Relaxed crystal structures

Gd2Rh2Pd2P3 (I-4m2), relaxed in r2SCAN:
{"group": "I-4m2", "cell": {"a": 4.038, "c": 19.068}, "sites": [["Gd", "4e", 0, 0, 0.1254], ["Rh", "4f", 0, 0.5, 0.5005], ["Pd", "4e", 0, 0, 0.3053], ["P", "2c", 0, 0.5, 0.25], ["P", "4e", 0, 0, 0.4274]]}

Pd2ZrAl (Fm-3m), relaxed in PBE:
{"group": "Fm-3m", "cell": {"a": 6.461}, "sites": [["Zr", "4a", 0, 0, 0], ["Al", "4b", 0.5, 0.5, 0.5], ["Pd", "8c", 0.25, 0.25, 0.25]]}

Mo3Ru4Pd (P-6m2), relaxed in r2SCAN:
{"group": "P-6m2", "cell": {"a": 5.504, "c": 4.387}, "sites": [["Pd", "1a", 0, 0, 0], ["Ru", "3j", 0.4945, 0.5055, 0], ["Mo", "3k", 0.1721, 0.8279, 0.5], ["Ru", "1f", "2/3", "1/3", 0.5]]}

Re3Os4Pd (P-6m2), relaxed in PBE:
{"group": "P-6m2", "cell": {"a": 5.532, "c": 4.387}, "sites": [["Pd", "1a", 0, 0, 0], ["Os", "3j", 0.4976, 0.5024, 0], ["Re", "3k", 0.1694, 0.8306, 0.5], ["Os", "1f", "2/3", "1/3", 0.5]]}

Re6OsPd (P-6m2), relaxed in r2SCAN:
{"group": "P-6m2", "cell": {"a": 5.526, "c": 4.397}, "sites": [["Pd", "1a", 0, 0, 0], ["Re", "3j", 0.4944, 0.5056, 0], ["Re", "3k", 0.1703, 0.8297, 0.5], ["Os", "1f", "2/3", "1/3", 0.5]]}

Re3Os4Pd (P-6m2), no spin, relaxed in r2SCAN:
{"group": "P-6m2", "cell": {"a": 5.498, "c": 4.36}, "sites": [["Pd", "1a", 0, 0, 0], ["Os", "3j", 0.4975, 0.5025, 0], ["Re", "3k", 0.1694, 0.8306, 0.5], ["Os", "1f", "2/3", "1/3", 0.5]]}

Re3Os6Pd (Amm2), relaxed in r2SCAN:
{"group": "Amm2", "cell": {"a": 4.346, "b": 2.748, "c": 23.819}, "sites": [["Pd", "2a", 0, 0, 0], ["Os", "2a", 0, 0, 0.1999], ["Re", "2a", 0, 0, 0.3995], ["Re", "2a", 0, 0, 0.6025], ["Os", "2a", 0, 0, 0.8004], ["Os", "2b", 0.5, 0, 0.0676], ["Os", "2b", 0.5, 0, 0.2671], ["Re", "2b", 0.5, 0, 0.4658], ["Os", "2b", 0.5, 0, 0.6676], ["Os", "2b", 0.5, 0, 0.8665]]}

Re4Os5Pd (Amm2), relaxed in r2SCAN:
{"group": "Amm2", "cell": {"a": 4.356, "b": 2.749, "c": 23.852}, "sites": [["Pd", "2a", 0, 0, 0], ["Os", "2a", 0, 0, 0.2003], ["Re", "2a", 0, 0, 0.3995], ["Re", "2a", 0, 0, 0.6023], ["Os", "2a", 0, 0, 0.8003], ["Os", "2b", 0.5, 0, 0.0676], ["Re", "2b", 0.5, 0, 0.2668], ["Re", "2b", 0.5, 0, 0.4659], ["Os", "2b", 0.5, 0, 0.6672], ["Os", "2b", 0.5, 0, 0.8673]]}

RuOs8Pd (P3m1), no spin, relaxed in r2SCAN:
{"group": "P3m1", "cell": {"a": 2.736, "c": 21.692}, "sites": [["Pd", "1a", 0, 0, 0], ["Ru", "1b", "1/3", "2/3", 0.1051], ["Os", "1a", 0, 0, 0.2007], ["Os", "1b", "1/3", "2/3", 0.2998], ["Os", "1a", 0, 0, 0.4005], ["Os", "1b", "1/3", "2/3", 0.4996], ["Os", "1a", 0, 0, 0.5986], ["Os", "1b", "1/3", "2/3", 0.6991], ["Os", "1a", 0, 0, 0.7988], ["Os", "1b", "1/3", "2/3", 0.8952]]}

WReOs7Pd (Amm2), relaxed in PBE:
{"group": "Amm2", "cell": {"a": 4.381, "b": 2.766, "c": 24.002}, "sites": [["Pd", "2a", 0, 0, 0], ["Os", "2a", 0, 0, 0.1997], ["Os", "2a", 0, 0, 0.3975], ["Re", "2a", 0, 0, 0.6022], ["Os", "2a", 0, 0, 0.8005], ["Os", "2b", 0.5, 0, 0.0685], ["Os", "2b", 0.5, 0, 0.2666], ["W", "2b", 0.5, 0, 0.4654], ["Os", "2b", 0.5, 0, 0.6676], ["Os", "2b", 0.5, 0, 0.8656]]}

WOs8Pd (Amm2), relaxed in PBE:
{"group": "Amm2", "cell": {"a": 4.38, "b": 2.759, "c": 23.98}, "sites": [["Pd", "2a", 0, 0, 0], ["Os", "2a", 0, 0, 0.1987], ["Os", "2a", 0, 0, 0.3973], ["Os", "2a", 0, 0, 0.6017], ["Os", "2a", 0, 0, 0.7999], ["Os", "2b", 0.5, 0, 0.0678], ["Os", "2b", 0.5, 0, 0.2657], ["W", "2b", 0.5, 0, 0.4646], ["Os", "2b", 0.5, 0, 0.6671], ["Os", "2b", 0.5, 0, 0.8648]]}

WOs8Pd (Amm2), relaxed in r2SCAN:
{"group": "Amm2", "cell": {"a": 4.352, "b": 2.742, "c": 23.835}, "sites": [["Pd", "2a", 0, 0, 0], ["Os", "2a", 0, 0, 0.1986], ["Os", "2a", 0, 0, 0.3973], ["Os", "2a", 0, 0, 0.6016], ["Os", "2a", 0, 0, 0.7999], ["Os", "2b", 0.5, 0, 0.0678], ["Os", "2b", 0.5, 0, 0.2657], ["W", "2b", 0.5, 0, 0.4645], ["Os", "2b", 0.5, 0, 0.6671], ["Os", "2b", 0.5, 0, 0.8646]]}

Re4Os5Pd (Cm), no spin, relaxed in r2SCAN:
{"group": "Cm", "cell": {"a": 16.804, "b": 2.737, "c": 6.477, "beta": 106.21}, "sites": [["Pd", "2a", 0, 0, 0], ["Re", "2a", 0.3995, 0, 0.208], ["Os", "2a", 0.7987, 0, 0.3937], ["Os", "2a", 0.2008, 0, 0.6054], ["Re", "2a", 0.5995, 0, 0.7967], ["Re", "2a", 0.6353, 0, 0.2376], ["Os", "2a", 0.0333, 0, 0.4351], ["Re", "2a", 0.432, 0, 0.6268], ["Os", "2a", 0.831, 0, 0.827], ["Os", "2a", 0.235, 0, 0.0359]]}

Re4Os5Pd (Amm2), no spin, relaxed in r2SCAN:
{"group": "Amm2", "cell": {"a": 4.353, "b": 13.732, "c": 4.772}, "sites": [["Pd", "2a", 0, 0, 0], ["Re", "4d", 0, 0.1019, 0.5019], ["Os", "4d", 0, 0.1997, -0.0024], ["Os", "2b", 0.5, 0, 0.3385], ["Re", "4e", 0.5, 0.1012, 0.8331], ["Os", "4e", 0.5, 0.2005, 0.3309]]}

Re4Os5Pd (Amm2), relaxed in r2SCAN:
{"group": "Amm2", "cell": {"a": 4.353, "b": 13.732, "c": 4.772}, "sites": [["Pd", "2a", 0, 0, 0], ["Re", "4d", 0, 0.1019, 0.5019], ["Os", "4d", 0, 0.1997, -0.0024], ["Os", "2b", 0.5, 0, 0.3385], ["Re", "4e", 0.5, 0.1012, 0.8331], ["Os", "4e", 0.5, 0.2005, 0.3309]]}
